Relaxed surfaces of ZrTaSb (I4/mmm)

Miller indices refer to the conventional cell with roughly a = 4.1 Å, c = 15.0 Å. A slab's termination, or an adsorbate's site, needn't be the most stable one. Unless it was free, the lattice is the bulk crystal's, which may come from another functional.

A (110) slab (6 Sb, 6 Ta and 6 Zr atoms), relaxed in RPBE with the first 10 atoms held:
18
Lattice="5.8769 0 0 -2.9384 7.5256 0 0 0 22.3461" pbc="T T F"
Sb 2.938 2.007 6.104
Sb 0 5.519 6.104
Zr 0 2.541 6.451
Zr 2.938 4.984 6.451
Ta 1.485 0 7.701
Ta 4.392 0 7.701
Sb 0 2.091 9.188
Zr 2.938 2.47 9.188
Zr 0 5.056 9.188
Sb 2.938 5.435 9.188
Ta 1.506 0 10.632
Ta 4.371 0 10.632
Zr 0 2.452 11.991
Zr 2.938 5.074 11.991
Sb 2.938 2.162 12.346
Sb 0 5.363 12.346
Ta 1.331 0 13.333
Ta 4.546 0 13.333

A (110) slab (6 Sb, 6 Ta and 6 Zr atoms), relaxed in RPBE with the first 8 atoms held:
18
Lattice="5.8769 0 0 -2.9384 7.5256 0 0 0 22.3461" pbc="T T F"
Ta 1.332 0 6.492
Ta 4.545 0 6.492
Sb 2.938 2.156 7.505
Sb 0 5.37 7.505
Zr 0 2.453 7.849
Zr 2.938 5.072 7.849
Ta 1.469 0 9.188
Ta 4.408 0 9.188
Sb 0 2.066 10.644
Sb 2.938 5.459 10.644
Zr 2.938 2.498 10.665
Zr 0 5.028 10.665
Ta 1.487 0 12.144
Ta 4.389 0 12.144
Zr 0 2.547 13.382
Zr 2.938 4.978 13.382
Sb 2.938 2.006 13.738
Sb 0 5.52 13.738

A (110) slab with H added as an adsorbate (1 H, 12 Sb, 12 Ta and 12 Zr atoms), relaxed in RPBE with the first 20 atoms held:
37
Lattice="2.9384 7.5256 0 -8.8153 7.5256 0 0 0 22.3461" pbc="T T F"
Sb -5.877 5.519 6.104
Sb 0 5.519 6.104
Sb -5.877 9.532 6.104
Sb 0 9.532 6.104
Zr 0 2.541 6.451
Zr -2.938 4.984 6.451
Zr -2.938 10.067 6.451
Zr -5.877 12.51 6.451
Ta -7.33 7.526 7.701
Ta -4.423 7.526 7.701
Ta -1.453 7.526 7.701
Ta 1.453 7.526 7.701
Sb 0 2.091 9.188
Zr -5.877 5.056 9.188
Zr 0 5.056 9.188
Sb -2.938 5.435 9.188
Sb -2.938 9.616 9.188
Zr -5.877 9.995 9.188
Zr 0 9.995 9.188
Sb -5.877 12.96 9.188
Ta -7.313 7.525 10.633
Ta -4.45 7.526 10.634
Ta -1.427 7.525 10.639
Ta 1.436 7.526 10.63
Zr 0.005 2.462 11.982
Zr -2.928 5.082 11.998
Zr -2.938 9.97 11.998
Zr -5.872 12.59 11.982
Sb -5.877 5.367 12.347
Sb 0.014 5.376 12.34
Sb -5.881 9.676 12.339
Sb 0.011 9.685 12.347
Ta -4.253 7.525 13.337
Ta -1.604 7.527 13.343
Ta -7.454 7.523 13.368
Ta 1.595 7.529 13.365
H -5.869 15.043 14.738

A (110) slab with H added as an adsorbate (1 H, 12 Sb, 12 Ta and 12 Zr atoms), relaxed in RPBE with the first 20 atoms held:
37
Lattice="2.9384 7.5256 0 -8.8153 7.5256 0 0 0 22.3461" pbc="T T F"
Sb -5.877 5.519 6.104
Sb 0 5.519 6.104
Sb -5.877 9.532 6.104
Sb 0 9.532 6.104
Zr 0 2.541 6.451
Zr -2.938 4.984 6.451
Zr -2.938 10.067 6.451
Zr -5.877 12.51 6.451
Ta -7.33 7.526 7.701
Ta -4.423 7.526 7.701
Ta -1.453 7.526 7.701
Ta 1.453 7.526 7.701
Sb 0 2.091 9.188
Zr -5.877 5.056 9.188
Zr 0 5.056 9.188
Sb -2.938 5.435 9.188
Sb -2.938 9.616 9.188
Zr -5.877 9.995 9.188
Zr 0 9.995 9.188
Sb -5.877 12.96 9.188
Ta -7.267 7.525 10.554
Ta -1.368 7.526 10.557
Ta -4.4 7.525 10.735
Ta 1.501 7.526 10.731
Zr -0.098 2.475 11.986
Zr -3.043 5.054 11.995
Zr -3.051 9.987 11.995
Zr -5.974 12.583 11.984
Sb -5.981 5.378 12.315
Sb -0.098 5.394 12.329
Sb -5.985 9.67 12.316
Sb -0.1 9.659 12.33
Ta -1.942 7.523 13.219
Ta -7.721 7.524 13.274
Ta -4.519 7.524 13.441
Ta 1.375 7.527 13.443
H 2.777 7.527 14.737

A (110) slab (12 Sb, 12 Ta and 12 Zr atoms), relaxed in RPBE with the first 20 atoms held:
36
Lattice="2.9384 7.5256 0 -8.8153 7.5256 0 0 0 22.3461" pbc="T T F"
Sb -5.877 5.519 6.104
Sb 0 5.519 6.104
Sb -5.877 9.532 6.104
Sb 0 9.532 6.104
Zr 0 2.541 6.451
Zr -2.938 4.984 6.451
Zr -2.938 10.067 6.451
Zr -5.877 12.51 6.451
Ta -7.33 7.526 7.701
Ta -4.423 7.526 7.701
Ta -1.453 7.526 7.701
Ta 1.453 7.526 7.701
Sb 0 2.091 9.188
Zr -5.877 5.056 9.188
Zr 0 5.056 9.188
Sb -2.938 5.435 9.188
Sb -2.938 9.616 9.188
Zr -5.877 9.995 9.188
Zr 0 9.995 9.188
Sb -5.877 12.96 9.188
Ta -7.229 7.525 10.544
Ta -1.349 7.524 10.543
Ta -4.362 7.525 10.758
Ta 1.521 7.526 10.755
Zr -0.08 2.479 11.993
Zr -3.012 5.039 11.99
Zr -3.018 10.004 11.992
Zr -5.948 12.574 11.992
Sb -5.951 5.389 12.307
Sb -0.076 5.395 12.316
Sb -5.957 9.662 12.308
Sb -0.082 9.652 12.314
Ta -7.813 7.525 13.209
Ta -1.963 7.521 13.198
Ta -4.503 7.527 13.464
Ta 1.398 7.526 13.457
